Relaxed crystal structures

CuNb2S4 (R3m), relaxed in r2SCAN:
{"group": "R3m", "cell": {"a": 3.383, "c": 38.228}, "sites": [["S", "3a", 0, 0, 0], ["Nb", "3a", 0, 0, 0.3725], ["S", "3a", 0, 0, 0.0799], ["Cu", "3a", 0, 0, 0.1372], ["S", "3a", 0, 0, 0.5032], ["Nb", "3a", 0, 0, 0.2119], ["S", "3a", 0, 0, 0.5848]]}

CuNbS2 (P-3m1), relaxed in r2SCAN:
{"group": "P-3m1", "cell": {"a": 3.329, "c": 14.185}, "sites": [["Cu", "2d", "1/3", "2/3", 0.0584], ["S", "2d", "2/3", "1/3", 0.1675], ["Nb", "2c", 0, 0, 0.2831], ["S", "2d", "2/3", "1/3", 0.3903]]}

CuNbS2 (P63mc), relaxed in r2SCAN:
{"group": "P6_3mc", "cell": {"a": 3.369, "c": 13.404}, "sites": [["Nb", "2a", 0, 0, 0], ["S", "2b", "1/3", "2/3", 0.1147], ["S", "2b", "1/3", "2/3", 0.878], ["Cu", "2b", "1/3", "2/3", 0.2779]]}

LiCuS (P-42m), relaxed in r2SCAN:
{"group": "P-42m", "cell": {"a": 4.24, "c": 11.203}, "sites": [["S", "1a", 0, 0, 0], ["Li", "4m", 0, 0.5, 0.1254], ["S", "2h", 0.5, 0.5, 0.2303], ["Cu", "4n", 0.2863, 0.2863, 0.3855], ["S", "1c", 0, 0, 0.5]]}

Li2CuS2 (P-4m2), relaxed in r2SCAN:
{"group": "P-4m2", "cell": {"a": 3.89, "c": 10.53}, "sites": [["S", "1a", 0, 0, 0], ["Li", "2g", 0, 0.5, 0.1302], ["Li", "2g", 0, 0.5, 0.8554], ["S", "2f", 0.5, 0.5, 0.2732], ["Cu", "2g", 0, 0.5, 0.3889], ["S", "1d", 0, 0, 0.5]]}

KCu4S4 (Imm2), relaxed in r2SCAN:
{"group": "Imm2", "cell": {"a": 3.773, "b": 3.782, "c": 23.107}, "sites": [["K", "2a", 0, 0, 0], ["S", "2a", 0, 0, 0.5883], ["Cu", "2b", 0, 0.5, 0.1413], ["Cu", "2b", 0, 0.5, 0.649], ["S", "2a", 0, 0, 0.2074], ["Cu", "2b", 0, 0.5, 0.2657], ["S", "2a", 0, 0, 0.8165], ["Cu", "2b", 0, 0.5, 0.8711], ["S", "2a", 0, 0, 0.4213]]}

CuTi3S6 (P-3m1), relaxed in r2SCAN:
{"group": "P-3m1", "cell": {"a": 3.433, "c": 17.774}, "sites": [["Cu", "1a", 0, 0, 0], ["S", "2d", "1/3", "2/3", 0.0829], ["Ti", "2c", 0, 0, 0.1683], ["S", "2d", "2/3", "1/3", 0.2452], ["S", "2d", "1/3", "2/3", 0.4213], ["Ti", "1b", 0, 0, 0.5]]}

KCu4S4 (I4/mmm), relaxed in r2SCAN:
{"group": "I4/mmm", "cell": {"a": 3.777, "c": 23.454}, "sites": [["K", "2a", 0, 0, 0], ["S", "4e", 0, 0, 0.4179], ["Cu", "8g", 0, 0.5, 0.1413], ["S", "4e", 0, 0, 0.1964]]}

CuTa2S4 (R3m), relaxed in r2SCAN:
{"group": "R3m", "cell": {"a": 3.363, "c": 38.51}, "sites": [["S", "3a", 0, 0, 0], ["Ta", "3a", 0, 0, 0.3724], ["S", "3a", 0, 0, 0.0795], ["Cu", "3a", 0, 0, 0.1363], ["S", "3a", 0, 0, 0.5026], ["Ta", "3a", 0, 0, 0.2109], ["S", "3a", 0, 0, 0.5835]]}

CuNb3S6 (P3m1), relaxed in r2SCAN:
{"group": "P3m1", "cell": {"a": 3.374, "c": 19.087}, "sites": [["S", "1a", 0, 0, 0], ["Nb", "1b", "1/3", "2/3", 0.0789], ["S", "1a", 0, 0, 0.1607], ["Cu", "1a", 0, 0, 0.2753], ["S", "1b", "1/3", "2/3", 0.3411], ["Nb", "1a", 0, 0, 0.4254], ["S", "1b", "1/3", "2/3", 0.5048], ["S", "1c", "2/3", "1/3", 0.671], ["Nb", "1a", 0, 0, 0.752], ["S", "1c", "2/3", "1/3", 0.8334]]}

Cu2Nb3S6 (Cm), relaxed in r2SCAN:
{"group": "Cm", "cell": {"a": 17.587, "b": 3.386, "c": 7.606, "beta": 121}, "sites": [["Nb", "2a", 0.8889, 0, 0], ["Nb", "2a", 0.2218, 0, -0.0036], ["Nb", "2a", 0.5575, 0, -0.0025], ["S", "2a", 0.0538, 0, 0.2327], ["S", "2a", 0.386, 0, 0.2358], ["S", "2a", 0.7192, 0, 0.231], ["S", "2a", 0.9449, 0, 0.7603], ["S", "2a", 0.284, 0, 0.7634], ["S", "2a", 0.6119, 0, 0.7485], ["Cu", "2a", 0.1345, 0, 0.5678], ["Cu", "2a", 0.4565, 0, 0.571]]}
